Relaxed structures from a DFT study of interstitial O in a stack of amorphous Al2O3 between TiN(001) electrodes

They can include metastable forms and reference structures, such as a clean host or a free molecule. Learned potentials proposed many of the starting structures, and made any amorphous part.

A periodic cell (Al68N65O103Ti65), relaxed in r2SCAN:
301
Lattice="10.79 0 0 0 10.79 0 0.0712 -0.8978 25.9764" pbc="T T T"
N 6.655 0.169 0.047
Ti 8.676 0.569 0.047
N 8.277 2.678 0.033
Ti 10.265 3.055 0.017
Ti 9.491 7.291 0.035
N 0.823 7.659 0.03
Ti 2.058 1.383 0.083
Ti 5.481 6.474 0.065
N 7.464 6.874 0.086
Ti 2.906 8.118 0.095
N 9.099 9.309 0.055
Ti 0.333 9.656 0.098
Ti 4.627 10.559 0.088
Ti 7.083 8.932 0.158
N 3.728 3.949 2.045
Ti 3.31 6.012 2.022
N 8.711 0.625 2.137
Ti 10.775 1.047 2.109
N 2.063 1.459 2.099
Ti 4.138 1.885 2.061
N 6.217 2.289 2.078
Ti 8.29 2.706 2.14
N 10.364 3.117 2.086
Ti 1.649 3.537 2.051
Ti 5.808 4.363 2.111
N 7.876 4.774 2.109
Ti 9.944 5.185 2.095
N 1.236 5.601 2.061
N 5.393 6.437 2.117
N 9.538 7.261 2.141
Ti 0.83 7.661 2.131
N 2.898 8.092 2.12
Ti 4.974 8.512 2.131
N 7.05 8.929 2.147
N 0.41 9.747 2.14
Ti 2.474 10.165 2.09
N 4.557 10.593 2.111
Ti 6.638 0.228 2.156
Ti 7.465 6.841 2.162
Ti 9.134 9.33 2.182
N 6.636 0.239 4.248
N 10.779 1.068 4.216
Ti 2.064 1.484 4.185
N 4.146 1.9 4.197
Ti 6.221 2.31 4.226
N 8.297 2.727 4.224
Ti 10.372 3.148 4.206
N 1.654 3.559 4.196
Ti 3.725 3.975 4.193
N 5.806 4.386 4.202
Ti 7.883 4.802 4.248
N 9.957 5.214 4.219
Ti 1.247 5.63 4.228
N 3.313 6.043 4.202
Ti 5.379 6.456 4.215
Ti 2.901 8.112 4.223
N 4.975 8.534 4.218
Ti 0.412 9.775 4.244
N 2.481 10.196 4.204
Ti 4.545 10.618 4.209
Ti 8.717 0.656 4.252
N 7.468 6.874 4.262
Ti 9.541 7.28 4.275
N 0.822 7.699 4.257
Ti 7.048 8.95 4.271
N 9.12 9.365 4.282
N 4.55 -0.154 6.31
Ti 6.632 0.257 6.343
Ti 10.781 1.101 6.325
N 2.064 1.508 6.307
Ti 4.138 1.93 6.323
N 6.222 2.334 6.31
Ti 8.3 2.751 6.321
Ti 1.661 3.596 6.335
N 3.729 3.99 6.279
Ti 5.79 4.399 6.294
N 7.891 4.827 6.345
Ti 9.99 5.252 6.342
N 5.393 6.48 6.333
N 2.899 8.138 6.327
Ti 4.971 8.554 6.309
N 0.402 9.805 6.33
Ti 2.469 10.222 6.319
N 8.707 0.681 6.367
N 10.377 3.178 6.356
N 1.25 5.658 6.356
Ti 3.321 6.046 6.373
Ti 7.475 6.91 6.384
N 9.545 7.315 6.394
Ti 0.821 7.715 6.383
N 7.046 8.975 6.362
Ti 9.119 9.393 6.382
Ti 4.47 -0.168 8.344
Ti 6.274 2.407 8.339
Ti 3.802 3.968 8.309
Ti 0.42 9.901 8.346
Ti 8.769 0.788 8.429
Ti 2.003 1.491 8.354
N 5.825 4.409 8.402
Ti 7.901 4.79 8.381
N 9.966 5.28 8.45
Ti 1.236 5.667 8.417
Ti 5.425 6.494 8.386
Ti 9.523 7.277 8.43
Ti 3.008 8.21 8.379
N 4.977 8.582 8.422
Ti 6.937 9.003 8.404
N 2.456 10.255 8.438
N 6.599 0.3 8.502
N 10.777 1.127 8.476
N 4.129 1.93 8.497
N 8.302 2.783 8.483
Ti 10.324 3.204 8.463
N 1.663 3.608 8.502
N 3.388 6.058 8.572
N 7.465 6.92 8.644
N 9.106 9.414 8.572
N 0.821 7.75 8.664
O 3.631 3.84 10.441
O 4.618 0.06 10.477
Al 6.55 0.328 10.46
O 8.474 0.534 10.496
O 2.138 1.725 10.529
Al 4.132 1.976 10.517
O 6.048 2.275 10.462
Al 1.662 3.638 10.524
Al 3.664 5.72 10.493
Al 1.139 8.207 10.471
O 2.902 8.329 10.469
O 7.038 9.228 10.527
O 0.233 9.778 10.529
O 10.631 3.515 10.551
O 1.751 5.516 10.618
O 5.445 6.394 10.557
Al 7.371 6.806 10.603
Al 8.97 9.483 10.571
O 7.883 4.942 10.651
O 9.156 7.571 10.763
Al 1.152 0.361 11.261
Al 6.805 3.616 11.386
Al 3.763 9.55 11.417
Al 9.342 4.187 11.508
O 8.281 2.82 12.047
O 0.753 7.474 11.986
O 10.651 1.185 12.132
O 3.578 6.155 12.249
O 2.401 10.36 12.238
O 6.597 0.295 12.298
Al 8.743 0.975 12.266
O 4.279 1.989 12.34
O 7.099 7.301 12.33
Al 1.814 6.059 12.402
Al 9.803 7.204 12.447
O 8.705 9.717 12.421
O 1.695 3.719 12.494
O 5.922 4.645 12.543
Al 5.386 6.532 12.489
O 4.967 8.785 12.497
Al 6.863 9.178 12.505
O 9.854 5.41 12.705
Al 0.625 2.357 13.158
Al 3.122 2.906 13.228
Al 5.408 1.02 13.386
O 2.057 1.649 13.876
O 9.916 8.136 13.948
O 8.904 0.771 14.068
O 10.217 3.189 14.103
Al 5.745 3.947 14.149
O 1.198 6.18 14.067
Al 2.442 -0.197 14.207
O 4.352 -0.146 14.234
O 6.123 2.297 14.277
O 5.284 7.019 14.253
O 2.638 8.641 14.295
Al 4.388 8.635 14.304
O 3.936 3.946 14.386
Al 10.783 4.912 14.422
Al 8.955 9.694 14.392
Al 0.89 8.156 14.531
O 7.046 9.571 14.507
O 0.693 10.086 14.598
Al 9.36 2.001 15.173
O 6.78 4.936 15.169
Al 6.485 6.705 15.521
O 9.639 5.338 15.655
O 1.276 4.129 15.774
Al 3.078 4.305 15.874
O 7.998 7.446 15.879
O 2.483 0.388 16.112
O 4.806 8.761 16.128
Al 6.209 9.878 16.087
Al 0.493 -0.006 16.201
O 8.146 2.778 16.189
Al 8.183 4.542 16.153
O 0.507 7.699 16.212
O 9.416 10.18 16.214
O 10.715 1.703 16.276
O 3.227 5.99 16.299
O 5.769 0.836 16.52
Al 3.97 1.17 16.69
Al 9.378 6.806 16.812
O 3.639 2.977 16.949
Al 1.64 6.235 17.036
O 5.608 6.407 17.052
Al 6.812 2.114 17.235
Al 0.673 3.068 17.18
Al 4.095 7.429 17.252
O 8.064 5.462 17.643
O 7.019 9.506 17.658
Al 8.786 9.746 17.807
O 0.825 10.117 17.846
O 0.088 6.242 17.899
O 2.386 7.676 17.893
O 6.125 3.531 17.998
Al 0.673 8.307 18.049
Al 6.382 5.285 18.146
O 9.493 8.16 18.126
O 1.847 4.609 18.183
O 10.136 3.627 18.293
O 3.878 0.636 18.356
O 1.603 2.074 18.362
Al 2.1 0.376 18.523
O 7.897 1.452 18.508
Al 2.92 3.258 18.651
O 4.78 7.84 18.938
Al 0.156 5.032 19.135
Al 6.261 8.746 19.109
Al 8.932 2.716 19.207
O 8.917 -0.559 19.537
O 5.526 5.327 19.713
O 0.451 8.291 19.878
Al 7.129 0.522 20.005
Al 9.414 7.784 20.003
O 7.496 7.858 20.009
O 5.777 -0.667 20.065
Al 4.388 0.607 20.145
O 5.843 1.724 20.055
O 3.82 3.198 20.138
Al 5.822 3.503 20.142
O 7.801 3.734 20.128
O 9.646 5.951 20.083
O 2.483 0.154 20.198
Al 4.574 6.715 20.308
O 10.01 1.925 20.398
O 0.992 4.368 20.593
O 2.829 6.662 20.603
Al 9.611 0.254 20.956
Al 1.736 8.034 21.039
Al 8.651 4.947 21.101
Al 0.223 2.98 21.451
O 7.943 0.401 21.611
Al 1.866 5.491 21.635
O 5.342 7.455 21.709
Al 7.29 7.625 21.812
O 9.156 8.055 21.838
Al 2.037 0.326 21.904
O 0.164 -0.001 22.009
O 3.989 1.022 21.956
Al 3.817 3.011 22.024
O 5.602 3.61 21.983
O 7.473 5.827 22.035
O 1.723 2.264 22.073
O 9.75 4.019 22.129
O 2.41 9.26 22.07
O 0.915 6.876 22.164
O 3.206 4.746 22.453
Al 6.601 4.619 23.063
Al 10.361 7.581 23.079
O 6.772 8.817 23.147
Al 7.39 -0.213 23.215
Al 5.006 8.225 23.285
O 1.976 0.281 23.847
Al 4.41 0.837 23.767
O 3.573 2.574 23.849
O 3.374 7.376 23.819
Al 10.715 0.06 23.856
O 6.195 0.926 23.868
Al 1.618 2.588 23.935
O 0.97 4.326 23.868
Al 9.847 4.453 23.881
Al 3.72 5.594 23.901
Al 2.429 9.16 23.879
O 4.282 9.749 23.885
O 8.941 -0.293 24.015
O 10.677 1.933 23.975
O 7.989 4.022 23.997
O 5.472 5.622 23.957
O 9.692 6.262 23.998
O 0.483 8.898 23.962
N 3.374 5.131 25.713
N 4.221 0.923 25.85
N 10.843 0.084 25.938
Ti 6.358 1.357 25.94
N 1.734 2.578 25.9
N 5.875 3.444 25.941
N 9.984 4.26 25.885
Ti 1.26 4.757 25.937
N 2.529 9.22 25.885
Ti 3.887 3.016 25.954
Ti 7.878 3.842 25.95
N 5.103 7.638 25.959

A periodic cell (Al68N65O102Ti65), relaxed in r2SCAN:
300
Lattice="10.79 0 0 0 10.79 0 0.0712 -0.8978 25.9764" pbc="T T T"
N 6.655 0.17 0.048
Ti 8.675 0.57 0.049
N 8.276 2.678 0.034
Ti 10.265 3.057 0.018
Ti 9.49 7.291 0.037
N 0.822 7.66 0.032
Ti 2.058 1.383 0.083
Ti 5.48 6.475 0.065
N 7.463 6.875 0.086
Ti 2.906 8.118 0.096
N 9.099 9.309 0.057
Ti 0.333 9.656 0.1
Ti 4.626 10.559 0.089
Ti 7.082 8.933 0.159
N 3.728 3.95 2.046
Ti 3.31 6.013 2.023
N 8.711 0.626 2.139
Ti 10.775 1.048 2.111
N 2.063 1.46 2.1
Ti 4.138 1.885 2.062
N 6.216 2.29 2.08
Ti 8.29 2.706 2.141
N 10.364 3.118 2.088
Ti 1.649 3.538 2.053
Ti 5.808 4.364 2.112
N 7.876 4.775 2.11
Ti 9.944 5.186 2.096
N 1.236 5.602 2.062
N 5.392 6.438 2.118
N 9.538 7.262 2.142
Ti 0.83 7.661 2.133
N 2.898 8.093 2.121
Ti 4.974 8.513 2.132
N 7.049 8.93 2.149
N 0.411 9.748 2.142
Ti 2.474 10.166 2.091
N 4.557 10.593 2.113
Ti 6.638 0.229 2.157
Ti 7.465 6.841 2.163
Ti 9.134 9.331 2.184
N 10.78 1.069 4.218
Ti 2.064 1.486 4.187
N 4.146 1.901 4.199
Ti 6.222 2.311 4.228
N 8.297 2.728 4.225
Ti 10.372 3.15 4.207
N 1.654 3.56 4.197
Ti 3.725 3.976 4.194
N 5.806 4.387 4.204
Ti 7.883 4.802 4.249
N 9.957 5.215 4.221
Ti 1.248 5.631 4.229
N 3.314 6.044 4.204
Ti 5.379 6.457 4.216
Ti 2.902 8.113 4.225
N 4.975 8.535 4.219
Ti 0.413 9.776 4.245
N 2.481 10.197 4.206
Ti 4.545 10.619 4.211
N 6.637 0.24 4.25
Ti 8.717 0.657 4.253
N 7.468 6.875 4.263
Ti 9.541 7.281 4.276
N 0.822 7.701 4.258
Ti 7.048 8.951 4.272
N 9.121 9.366 4.283
N 4.55 -0.153 6.312
Ti 6.632 0.258 6.346
Ti 10.782 1.102 6.327
N 2.065 1.51 6.309
Ti 4.138 1.932 6.326
N 6.223 2.335 6.313
Ti 8.301 2.752 6.323
Ti 1.662 3.598 6.337
N 3.73 3.992 6.282
Ti 5.791 4.4 6.296
N 7.892 4.828 6.347
Ti 9.991 5.254 6.343
N 5.394 6.481 6.335
N 2.9 8.139 6.33
Ti 4.971 8.555 6.312
N 0.403 9.806 6.332
Ti 2.47 10.224 6.322
N 8.708 0.682 6.368
N 10.378 3.179 6.357
N 1.251 5.659 6.357
Ti 3.321 6.047 6.375
Ti 7.475 6.911 6.385
N 9.545 7.316 6.395
Ti 0.821 7.717 6.385
N 7.046 8.976 6.363
Ti 9.119 9.394 6.383
Ti 4.472 -0.169 8.347
Ti 6.276 2.407 8.343
Ti 3.803 3.973 8.313
Ti 0.422 9.901 8.348
Ti 8.77 0.789 8.429
Ti 2.004 1.494 8.355
N 5.826 4.41 8.406
Ti 7.9 4.792 8.383
Ti 1.238 5.671 8.417
Ti 5.425 6.496 8.389
Ti 9.524 7.278 8.431
Ti 3.007 8.211 8.382
N 4.978 8.583 8.425
Ti 6.939 9.004 8.405
N 2.457 10.256 8.443
N 6.601 0.299 8.505
N 10.778 1.129 8.479
N 4.131 1.932 8.5
N 8.303 2.784 8.485
Ti 10.325 3.206 8.464
N 1.663 3.612 8.505
N 9.967 5.282 8.45
N 3.389 6.061 8.575
N 7.466 6.921 8.643
N 9.108 9.416 8.572
N 0.821 7.752 8.668
O 3.63 3.847 10.444
O 4.624 0.054 10.481
Al 6.551 0.321 10.466
O 8.474 0.533 10.496
O 2.14 1.73 10.527
Al 4.133 1.978 10.514
O 6.05 2.274 10.467
Al 1.663 3.648 10.526
Al 3.667 5.73 10.502
Al 1.134 8.202 10.479
O 2.901 8.321 10.475
O 7.047 9.222 10.533
O 0.235 9.779 10.527
O 10.632 3.522 10.551
O 1.749 5.531 10.625
O 5.449 6.402 10.565
Al 7.37 6.81 10.602
Al 8.978 9.483 10.569
O 7.881 4.946 10.65
O 9.162 7.571 10.76
Al 1.157 0.364 11.252
Al 6.803 3.621 11.388
Al 3.772 9.54 11.42
Al 9.342 4.196 11.505
O 8.283 2.825 12.041
O 0.742 7.492 12.009
O 10.652 1.189 12.119
O 2.406 10.36 12.227
O 6.606 0.283 12.308
Al 8.75 0.99 12.255
O 4.276 1.988 12.334
O 3.58 6.161 12.258
O 7.12 7.296 12.336
Al 1.813 6.072 12.407
O 8.73 9.713 12.423
O 1.691 3.72 12.49
O 5.922 4.646 12.546
Al 5.394 6.536 12.51
Al 9.78 7.209 12.459
O 4.98 8.772 12.501
Al 6.88 9.169 12.516
O 9.85 5.414 12.707
Al 0.621 2.36 13.149
Al 3.116 2.901 13.221
Al 5.405 1.021 13.377
O 2.05 1.642 13.86
O 9.886 8.109 13.99
O 8.911 0.785 14.057
O 10.215 3.191 14.1
O 1.194 6.18 14.07
Al 2.443 -0.206 14.182
O 4.36 -0.151 14.224
Al 5.728 3.946 14.151
O 6.116 2.295 14.272
O 5.304 7.014 14.274
O 2.637 8.643 14.268
Al 4.388 8.611 14.312
O 3.921 3.94 14.38
Al 10.779 4.912 14.423
Al 9.008 9.73 14.371
Al 0.894 8.145 14.52
O 7.098 9.533 14.534
O 0.672 10.082 14.571
Al 9.369 2.001 15.177
O 6.748 4.912 15.192
Al 6.602 6.75 15.532
O 9.616 5.332 15.648
O 1.269 4.133 15.766
Al 3.073 4.304 15.872
O 2.474 0.376 16.083
Al 8.16 4.523 16.138
O 4.776 8.786 16.136
Al 6.202 9.872 16.083
Al 0.519 -0.006 16.188
O 8.147 2.76 16.194
O 0.586 7.719 16.211
O 9.429 10.187 16.209
O 10.728 1.703 16.271
O 3.232 5.986 16.3
O 5.762 0.828 16.522
Al 3.957 1.155 16.68
Al 9.299 6.755 16.846
O 3.627 2.967 16.944
Al 1.637 6.251 17.016
O 5.627 6.43 17.047
Al 6.805 2.104 17.236
Al 0.673 3.074 17.181
Al 4.102 7.426 17.25
O 8.056 5.452 17.642
O 7.034 9.49 17.642
Al 8.8 9.764 17.804
O 0.828 10.118 17.842
O 0.069 6.233 17.867
O 2.395 7.656 17.922
O 6.123 3.525 17.998
Al 0.681 8.304 18.031
Al 6.357 5.282 18.133
O 9.475 8.155 18.101
O 1.834 4.6 18.174
O 3.861 0.629 18.35
O 10.129 3.624 18.291
O 1.595 2.071 18.365
Al 2.087 0.376 18.54
O 7.894 1.441 18.512
Al 2.914 3.255 18.649
O 4.783 7.843 18.94
Al 0.155 5.035 19.122
Al 6.265 8.744 19.099
Al 8.929 2.712 19.206
O 8.934 -0.571 19.538
O 5.519 5.325 19.708
O 0.444 8.287 19.862
O 5.777 -0.665 20.05
Al 7.121 0.526 20.01
Al 9.41 7.792 20
O 7.497 7.86 20.008
Al 4.383 0.606 20.142
O 5.836 1.725 20.054
O 3.814 3.196 20.136
Al 5.819 3.504 20.142
O 7.799 3.73 20.128
O 9.642 5.955 20.07
O 2.481 0.154 20.207
Al 4.572 6.718 20.307
O 10.008 1.924 20.399
O 0.989 4.372 20.587
O 2.829 6.663 20.607
Al 9.611 0.253 20.959
Al 1.73 8.034 21.029
Al 8.651 4.949 21.093
Al 0.223 2.984 21.445
O 7.94 0.396 21.609
Al 1.864 5.493 21.632
O 5.343 7.454 21.709
Al 7.289 7.625 21.811
O 9.155 8.056 21.837
Al 2.035 0.326 21.912
O 0.163 -0.001 22.012
O 3.989 1.021 21.956
Al 3.814 3.01 22.023
O 5.599 3.611 21.981
O 7.473 5.827 22.031
O 1.72 2.266 22.073
O 9.751 4.024 22.125
O 2.403 9.257 22.068
O 0.909 6.877 22.156
O 3.202 4.745 22.453
Al 6.601 4.619 23.061
Al 10.359 7.582 23.078
O 6.772 8.816 23.148
Al 7.389 -0.214 23.217
Al 5.006 8.222 23.286
O 1.975 0.279 23.848
Al 4.41 0.836 23.767
O 3.571 2.573 23.849
O 3.373 7.375 23.82
Al 10.714 0.061 23.859
O 6.195 0.926 23.867
Al 1.615 2.592 23.936
O 0.967 4.328 23.869
Al 9.846 4.455 23.88
Al 3.719 5.593 23.901
Al 2.427 9.156 23.878
O 4.281 9.748 23.883
O 8.94 -0.292 24.015
O 10.676 1.934 23.977
O 7.989 4.023 23.995
O 5.471 5.622 23.955
O 9.691 6.263 23.998
O 0.481 8.897 23.963
N 3.374 5.131 25.714
N 4.221 0.924 25.85
N 10.843 0.085 25.939
Ti 6.358 1.358 25.941
N 1.733 2.579 25.901
N 5.875 3.444 25.942
N 9.983 4.26 25.886
Ti 1.258 4.757 25.939
N 2.529 9.22 25.885
Ti 3.886 3.016 25.954
Ti 7.878 3.843 25.951
N 5.102 7.638 25.959

A periodic cell (Al68N65O103Ti65), relaxed in HSE06:
301
Lattice="10.79 0 0 0 10.79 0 0.0712 -0.8978 25.9764" pbc="T T T"
Ti 6.301 2.275 0
N 8.279 2.685 0.046
Ti 3.836 3.897 0.011
N 5.042 8.543 0.017
N 6.661 0.161 0.069
Ti 8.664 0.572 0.081
Ti 2.058 1.359 0.117
Ti 10.248 3.066 0.058
Ti 5.464 6.472 0.102
N 7.462 6.888 0.128
Ti 9.516 7.303 0.065
N 0.822 7.664 0.053
Ti 2.871 8.133 0.124
N 9.092 9.314 0.074
Ti 0.326 9.647 0.126
Ti 4.647 10.569 0.125
Ti 7.108 8.934 0.192
Ti 3.318 6.002 2.007
N 8.717 0.633 2.147
Ti 0.017 1.071 2.125
N 2.065 1.463 2.117
Ti 4.106 1.902 2.068
N 6.216 2.289 2.089
Ti 8.32 2.703 2.148
N 10.363 3.125 2.101
Ti 1.632 3.538 2.075
N 3.73 3.956 2.064
Ti 5.816 4.389 2.139
N 7.878 4.774 2.12
Ti 9.941 5.179 2.115
N 1.233 5.609 2.067
N 5.395 6.436 2.136
N 2.9 8.089 2.133
Ti 2.488 10.17 2.085
N 4.551 10.593 2.126
Ti 6.618 0.213 2.177
Ti 7.461 6.859 2.179
N 9.542 7.263 2.154
Ti 0.827 7.656 2.162
Ti 4.999 8.493 2.159
N 7.049 8.934 2.168
Ti 9.124 9.332 2.205
N 0.419 9.746 2.152
Ti 8.721 0.68 4.249
N 10.776 1.068 4.216
Ti 2.054 1.468 4.179
N 4.148 1.9 4.203
Ti 6.258 2.308 4.228
N 8.296 2.725 4.221
Ti 10.331 3.158 4.189
N 1.656 3.558 4.193
Ti 3.758 3.969 4.197
N 5.806 4.386 4.207
N 9.956 5.216 4.219
Ti 1.267 5.65 4.246
N 3.317 6.039 4.207
Ti 5.359 6.46 4.204
Ti 2.902 8.129 4.228
N 4.98 8.539 4.216
Ti 0.43 9.761 4.247
N 2.481 10.204 4.205
Ti 4.532 10.624 4.197
N 6.637 0.237 4.252
Ti 7.865 4.771 4.27
N 7.466 6.878 4.258
Ti 9.538 7.266 4.288
N 0.814 7.701 4.255
Ti 7.035 8.969 4.288
N 9.114 9.367 4.29
N 4.549 -0.153 6.303
Ti 6.632 0.233 6.322
Ti 10.787 1.09 6.309
N 2.063 1.503 6.291
Ti 4.129 1.961 6.318
N 6.219 2.334 6.295
Ti 8.288 2.749 6.321
N 10.378 3.181 6.346
Ti 1.682 3.582 6.306
N 3.726 3.987 6.258
Ti 5.755 4.404 6.27
N 7.889 4.827 6.336
Ti 10.017 5.264 6.323
N 1.249 5.661 6.337
N 5.385 6.477 6.327
N 2.891 8.136 6.319
Ti 4.973 8.538 6.286
N 0.402 9.808 6.31
Ti 2.458 10.243 6.32
N 8.707 0.683 6.357
Ti 3.301 6 6.38
Ti 7.495 6.927 6.384
N 9.555 7.308 6.375
Ti 0.801 7.734 6.356
N 7.044 8.969 6.354
Ti 9.119 9.382 6.36
Ti 4.444 -0.19 8.323
Ti 1.988 1.483 8.329
Ti 6.297 2.395 8.31
Ti 3.815 3.964 8.28
Ti 7.904 4.762 8.347
Ti 0.443 9.889 8.316
Ti 8.776 0.811 8.402
Ti 10.299 3.211 8.436
N 5.823 4.404 8.372
N 9.959 5.28 8.425
Ti 1.245 5.66 8.371
Ti 5.419 6.507 8.367
Ti 9.498 7.261 8.39
Ti 3.018 8.225 8.351
N 4.982 8.575 8.408
Ti 6.909 9.023 8.371
N 2.447 10.259 8.436
N 6.597 0.299 8.472
N 10.779 1.124 8.45
N 4.124 1.927 8.467
N 8.305 2.774 8.484
N 1.661 3.61 8.47
N 9.104 9.409 8.54
N 3.393 6.054 8.55
N 7.458 6.919 8.618
N 0.812 7.737 8.627
O 4.617 0.051 10.443
Al 6.549 0.325 10.433
O 6.049 2.272 10.432
O 3.63 3.829 10.405
Al 1.133 8.198 10.432
O 2.895 8.33 10.432
O 8.473 0.531 10.464
O 2.134 1.717 10.489
Al 4.132 1.973 10.481
O 10.628 3.518 10.515
Al 1.662 3.633 10.49
Al 3.661 5.704 10.467
O 5.442 6.381 10.525
O 7.036 9.23 10.49
Al 8.962 9.477 10.532
O 0.235 9.772 10.491
O 7.88 4.934 10.624
O 1.754 5.508 10.592
Al 7.374 6.796 10.575
O 9.153 7.568 10.741
Al 1.155 0.353 11.225
Al 6.807 3.609 11.362
Al 3.758 9.544 11.389
Al 9.343 4.186 11.479
O 0.752 7.468 11.949
O 8.286 2.815 12.018
O 10.655 1.179 12.097
Al 8.753 0.964 12.237
O 3.578 6.149 12.219
O 2.399 10.354 12.209
O 6.592 0.284 12.27
O 4.275 1.98 12.307
O 7.09 7.301 12.293
Al 1.812 6.061 12.371
Al 9.812 7.207 12.425
O 8.7 9.716 12.392
O 1.696 3.699 12.46
O 5.922 4.636 12.521
Al 5.383 6.535 12.459
O 4.966 8.775 12.465
Al 6.865 9.174 12.465
O 9.845 5.41 12.682
Al 0.625 2.348 13.127
Al 3.119 2.891 13.2
Al 5.402 1.009 13.354
O 2.053 1.638 13.848
O 9.926 8.146 13.928
O 8.929 0.767 14.045
O 1.189 6.17 14.033
O 10.231 3.182 14.089
Al 5.732 3.935 14.123
Al 2.45 -0.203 14.187
O 4.358 -0.166 14.201
O 6.108 2.286 14.248
O 5.291 7.02 14.227
O 2.644 8.639 14.271
Al 4.395 8.636 14.281
O 3.923 3.923 14.374
Al 10.771 4.913 14.407
Al 8.959 9.699 14.38
Al 0.897 8.159 14.527
O 7.06 9.575 14.504
O 0.708 10.08 14.606
Al 9.38 1.989 15.166
O 6.758 4.92 15.159
Al 6.468 6.693 15.513
O 9.62 5.324 15.642
O 1.265 4.151 15.786
Al 3.069 4.294 15.865
O 7.983 7.425 15.886
O 2.503 0.392 16.089
Al 8.164 4.524 16.133
O 4.819 8.742 16.114
Al 6.215 9.869 16.081
Al 0.525 0.002 16.202
O 8.148 2.758 16.174
O 0.544 7.68 16.205
O 9.429 10.19 16.217
O 10.733 1.71 16.275
O 3.22 5.974 16.294
O 5.761 0.831 16.528
Al 3.964 1.175 16.707
Al 9.34 6.77 16.836
O 3.625 2.979 16.957
Al 1.625 6.225 17.009
O 5.597 6.384 17.045
Al 6.818 2.105 17.238
Al 0.673 3.081 17.195
Al 4.095 7.412 17.248
O 8.055 5.444 17.629
O 7.03 9.511 17.657
Al 8.8 9.746 17.81
O 0.857 10.107 17.843
O 0.076 6.229 17.889
O 2.392 7.643 17.899
O 6.13 3.52 17.993
Al 0.683 8.291 18.042
Al 6.372 5.268 18.141
O 9.499 8.155 18.126
O 1.828 4.588 18.193
O 10.13 3.619 18.313
O 3.862 0.66 18.378
O 1.593 2.068 18.372
O 7.89 1.465 18.532
Al 2.093 0.381 18.56
Al 2.915 3.247 18.663
O 4.801 7.838 18.932
Al 0.155 5.029 19.14
Al 6.269 8.762 19.112
Al 8.923 2.726 19.235
O 8.936 -0.545 19.541
O 5.525 5.327 19.713
O 0.462 8.282 19.877
Al 7.125 0.534 20.023
Al 9.424 7.786 20.014
O 7.504 7.882 20.025
O 5.771 -0.645 20.051
O 5.845 1.74 20.094
O 9.644 5.951 20.087
O 2.485 0.175 20.232
Al 4.383 0.637 20.169
O 3.812 3.195 20.157
Al 5.82 3.516 20.18
O 7.798 3.749 20.155
Al 4.59 6.729 20.315
O 9.997 1.944 20.438
O 0.988 4.381 20.613
O 2.846 6.681 20.624
Al 9.607 0.264 20.977
Al 8.658 4.959 21.127
Al 1.736 8.043 21.057
Al 0.222 2.996 21.484
O 7.937 0.384 21.627
Al 1.883 5.506 21.633
O 5.349 7.466 21.722
Al 7.296 7.637 21.826
Al 2.031 0.34 21.94
O 9.168 8.046 21.852
O 0.157 0.017 22.038
O 3.987 1.036 21.986
O 5.593 3.634 22.011
O 1.719 2.282 22.112
Al 3.808 3.015 22.058
O 7.477 5.838 22.056
O 2.398 9.27 22.091
O 9.758 4.041 22.166
O 0.922 6.879 22.174
O 3.195 4.753 22.484
Al 6.601 4.639 23.092
Al 10.371 7.582 23.101
Al 7.389 -0.211 23.246
O 6.774 8.82 23.163
Al 5.01 8.223 23.31
Al 4.411 0.839 23.8
O 3.378 7.382 23.848
Al 10.712 0.077 23.892
O 1.973 0.288 23.874
O 6.197 0.926 23.903
O 3.576 2.578 23.883
O 0.972 4.332 23.935
Al 9.854 4.461 23.923
Al 3.721 5.601 23.93
Al 2.43 9.171 23.901
O 4.285 9.749 23.907
O 8.938 -0.282 24.05
O 10.676 1.946 24.016
Al 1.616 2.593 23.984
O 7.987 4.043 24.034
O 5.473 5.638 23.987
O 9.706 6.272 24.035
O 0.485 8.896 23.992
N 3.374 5.136 25.737
N 4.223 0.92 25.874
N 1.745 2.572 25.941
N 9.986 4.265 25.924
N 2.532 9.232 25.903
N 10.842 0.091 25.965
N 5.873 3.45 25.963
Ti 7.869 3.833 25.973
Ti 1.277 4.792 25.96
